Relaxed point defects in BeZnSi2P4 (I-4)

Each is one defect in a periodic cell, named by the atoms that it adds and removes. Nearby atoms may have rearranged, and its site needn't be the most stable one. Unless it was free, the lattice is the bulk crystal's, which may come from another functional.

One interstitial Se atom (Be6P24SeSi12Zn6, charge +2), loosely relaxed in HSE06:
49
Lattice="2.6212 -7.8637 -5.1781 2.6212 7.8637 -5.1781 7.8637 -2.6212 5.1781" pbc="T T T"
Zn 5.313 -2.654 -7.711
Si 7.726 -0.023 -7.64
P 3.918 -1.311 -6.4
P 9.122 -1.258 -6.401
P 3.801 3.887 -6.403
P 6.698 -3.968 -6.328
P 6.563 1.312 -6.324
Be 2.651 -2.599 -5.206
Be 7.928 -2.607 -5.154
Be 7.871 2.614 -5.164
Be 2.702 -7.786 -5.146
Si 5.17 -5.114 -5.121
Si 5.229 -0.004 -5.121
Be 2.639 2.58 -5.148
Si 5.125 5.156 -5.138
P 9.261 -3.851 -3.954
P 11.822 -1.368 -3.953
P 9.269 1.412 -4.004
P 3.888 -3.771 -3.906
P 6.544 -1.396 -3.932
P 3.959 1.369 -3.883
P 6.536 3.858 -3.938
P 3.919 6.622 -3.92
P 6.228 -6.467 -3.736
Zn 8.079 -0.138 -2.762
Zn 2.631 -5.234 -2.572
Zn 7.916 -5.24 -2.609
Si 5.265 -2.616 -2.575
Si 10.579 -2.642 -2.596
Zn 2.579 0.017 -2.607
Si 5.256 2.625 -2.564
P 7.007 1.543 -1.509
P 9.293 -6.563 -1.268
P 3.8 -1.493 -1.287
P 9.404 4.089 -1.313
P 6.475 -3.938 -1.244
P 9.332 -1.366 -1.247
P 1.325 1.37 -1.174
Si 7.992 -2.752 -0.115
Si 7.933 -7.848 -0.02
Be 4.208 0.019 -0.003
Si 8.119 2.823 0.003
Se 6.189 0.553 0.361
P 9.221 -4.044 1.217
P 9.264 1.262 1.213
P 6.902 -1.398 1.314
Si 7.909 -5.24 2.582
Zn 5.205 -2.568 2.557
Si 8.035 0.061 2.656

One interstitial Se atom (Be6P24SeSi12Zn6, charge +1, atomic moments summing to 0.5 μB), relaxed in HSE06:
49
Lattice="2.6212 -7.8637 -5.1781 2.6212 7.8637 -5.1781 7.8637 -2.6212 5.1781" pbc="T T T"
Zn 5.272 -2.639 -7.727
Si 7.757 -0.002 -7.673
P 3.893 -1.293 -6.396
P 9.095 -1.243 -6.374
P 3.79 3.9 -6.411
P 6.666 -3.921 -6.336
P 6.576 1.318 -6.343
Be 2.678 -2.641 -5.193
Be 2.614 2.598 -5.159
Si 5.111 5.209 -5.182
Be 2.697 -7.777 -5.141
Si 5.229 -5.154 -5.109
Be 7.899 -2.586 -5.129
Si 5.221 0.017 -5.132
P 9.264 1.417 -4.013
P 6.503 3.912 -3.997
P 3.938 -3.806 -3.9
P 9.24 -3.839 -3.941
P 6.524 -1.365 -3.915
P 11.804 -1.368 -3.934
P 3.943 1.402 -3.905
P 3.91 6.637 -3.916
P 6.356 -6.532 -3.786
Zn 8.027 -0.068 -2.731
Zn 7.931 -5.257 -2.604
Zn 2.626 -5.224 -2.573
Si 5.267 -2.608 -2.552
Si 10.53 -2.616 -2.568
Zn 2.565 0.042 -2.63
Si 5.217 2.723 -2.618
Zn 7.758 5.224 -2.534
P 6.957 1.734 -1.637
P 9.306 -6.577 -1.262
P 3.794 -1.445 -1.316
P 9.391 4.066 -1.263
P 6.494 -3.933 -1.233
P 9.265 -1.345 -1.221
P 1.335 1.374 -1.158
Si 7.934 -7.841 -0.013
Be 5.244 -5.23 0.003
Si 7.974 -2.754 -0.023
Be 4.433 -0.065 0.028
Si 8.059 2.797 0.008
Se 6.451 0.275 0.134
P 9.251 -4.085 1.215
P 9.228 1.251 1.221
P 6.876 -1.557 1.508
Si 7.894 -5.231 2.583
Si 8.009 0.019 2.655

One interstitial Se atom (Be6P24SeSi12Zn6), loosely relaxed in HSE06:
49
Lattice="2.6212 -7.8637 -5.1781 2.6212 7.8637 -5.1781 7.8637 -2.6212 5.1781" pbc="T T T"
Zn 5.204 -2.67 -7.782
Si 7.679 -0.064 -7.631
P 6.628 -3.968 -6.421
P 3.84 -1.296 -6.436
P 9.054 -1.309 -6.382
P 3.782 3.941 -6.442
P 6.507 1.294 -6.339
Be 2.666 -7.75 -5.158
Si 5.221 -5.249 -5.164
Be 7.832 -2.635 -5.163
Be 7.813 2.645 -5.202
Si 5.151 -0.001 -5.134
P 6.49 3.992 -4.076
P 3.915 -3.853 -3.967
P 6.465 -1.411 -3.954
P 11.753 -1.344 -3.957
P 9.212 1.424 -4.026
P 9.183 -3.844 -3.945
P 3.898 1.418 -3.929
P 3.859 6.63 -3.942
P 6.289 -6.678 -3.754
Zn 7.988 -0.147 -2.762
Si 5.254 2.759 -2.744
Zn 2.595 -5.224 -2.596
Zn 7.832 -5.248 -2.598
Si 5.187 -2.632 -2.581
Si 10.478 -2.609 -2.607
Zn 2.572 0.052 -2.596
Zn 7.812 5.184 -2.528
P 7.028 1.749 -1.826
P 9.238 -6.571 -1.286
P 6.442 -3.922 -1.252
P 3.895 -1.338 -1.275
P 1.216 1.392 -1.253
P 9.226 -1.353 -1.23
P 9.381 4.056 -1.22
Si 7.862 -7.843 -0.051
Si 2.502 -2.576 -0.074
Se 5.676 1.401 -0.102
Si 7.992 2.768 -0.055
Be 10.475 -5.251 -0.035
Si 7.849 -2.679 -0.003
Be 10.442 0.002 -0.019
Be 4.921 -0.454 0.345
P 9.188 -4.022 1.204
P 9.116 1.23 1.158
P 6.584 -1.402 1.299
Si 7.825 0.007 2.526
Si 7.853 -5.202 2.568

One interstitial Se atom (Be6P24SeSi12Zn6, charge -1, atomic moments summing to 0.3 μB), loosely relaxed in HSE06:
49
Lattice="2.6212 -7.8637 -5.1781 2.6212 7.8637 -5.1781 7.8637 -2.6212 5.1781" pbc="T T T"
Zn 5.306 -2.593 -7.819
Si 7.764 0.013 -7.614
P 6.681 -3.909 -6.45
P 3.884 -1.313 -6.431
P 9.1 -1.297 -6.361
P 3.925 3.961 -6.401
P 6.547 1.269 -6.262
Si 5.093 -5.056 -5.332
Be 2.63 -2.562 -5.189
Be 7.887 -2.61 -5.157
Be 2.669 2.63 -5.184
Si 5.189 -0.025 -5.109
Be 7.891 2.618 -5.139
P 9.249 -3.852 -3.97
P 3.863 -3.752 -3.989
P 11.836 -1.374 -3.965
P 9.273 1.387 -3.965
P 4.015 6.68 -3.967
P 6.537 -1.406 -3.947
P 3.925 1.389 -3.901
P 6.569 3.882 -3.938
P 5.745 -5.916 -3.443
Zn 7.978 -0.056 -2.682
Zn 2.692 -5.254 -2.588
Si 5.285 -2.69 -2.612
Si 10.561 -2.614 -2.611
Si 5.269 2.633 -2.609
Zn 8.066 -5.134 -2.458
Zn 2.658 -0.011 -2.548
P 6.638 1.346 -1.394
P 4.087 -1.373 -1.292
P 9.325 -1.34 -1.26
P 1.232 1.339 -1.285
P 9.309 3.946 -1.257
P 9.362 -6.585 -1.188
P 6.528 -3.929 -1.188
Be 5.642 -0.244 -0.368
Si 7.925 -7.861 -0.014
Si 7.992 -2.674 -0.018
Si 2.688 -2.589 0.002
Be 0.049 0.031 -0.009
Si 7.917 2.634 -0.05
P 9.238 -4.025 1.245
P 6.721 -1.355 1.171
P 9.191 1.257 1.188
Se 4.869 0.581 1.389
Si 7.898 0.01 2.534
Si 7.928 -5.242 2.595
Zn 5.268 -2.581 2.596

One interstitial Se atom (Be6P24SeSi12Zn6, charge -2), loosely relaxed in HSE06:
49
Lattice="2.6212 -7.8637 -5.1781 2.6212 7.8637 -5.1781 7.8637 -2.6212 5.1781" pbc="T T T"
Zn 5.176 -2.541 -7.684
Zn 5.151 2.734 -7.675
Si 7.773 -0.002 -7.635
P 6.575 -3.83 -6.373
P 9.085 -1.357 -6.437
P 3.765 -1.264 -6.351
P 6.49 1.295 -6.354
P 3.685 3.993 -6.387
Be 7.819 2.542 -5.165
Si 5.257 -5.179 -5.147
Be 7.856 -2.584 -5.131
Si 5.126 0.03 -5.103
Si 5.103 5.155 -5.103
Be 2.806 -7.59 -4.972
P 9.345 1.318 -4.214
P 9.197 -3.864 -3.956
P 3.899 -3.837 -3.913
P 6.439 -1.364 -3.897
P 3.762 1.393 -3.945
P 6.486 3.767 -3.86
P 3.92 6.66 -3.864
P 6.416 -6.667 -3.842
P 11.774 -1.321 -3.848
Zn 8.019 -0.074 -2.797
Zn 7.856 -5.267 -2.606
Si 10.439 -2.604 -2.569
Zn 2.497 -0.042 -2.579
Si 5.025 2.614 -2.562
Si 5.168 -2.617 -2.528
Si 10.166 2.655 -2.459
Zn 7.902 5.166 -2.53
P 8.046 2.069 -1.985
P 9.262 -6.592 -1.271
P 6.419 -3.95 -1.234
P 3.81 -1.428 -1.191
P 9.17 -1.355 -1.244
P 1.28 1.438 -1.219
P 9.548 4.346 -1.018
Se 5.751 1.354 -0.86
Si 7.918 -7.965 -0.11
Si 7.813 -2.664 0.003
Be 10.371 0.02 -0.028
Si 8.179 2.913 0.012
Be 10.388 -5.234 0.053
Be 4.89 -0.288 0.204
P 6.552 -1.27 1.237
P 8.999 -4.066 1.294
P 9.196 1.299 1.256
Si 7.876 0.046 2.542
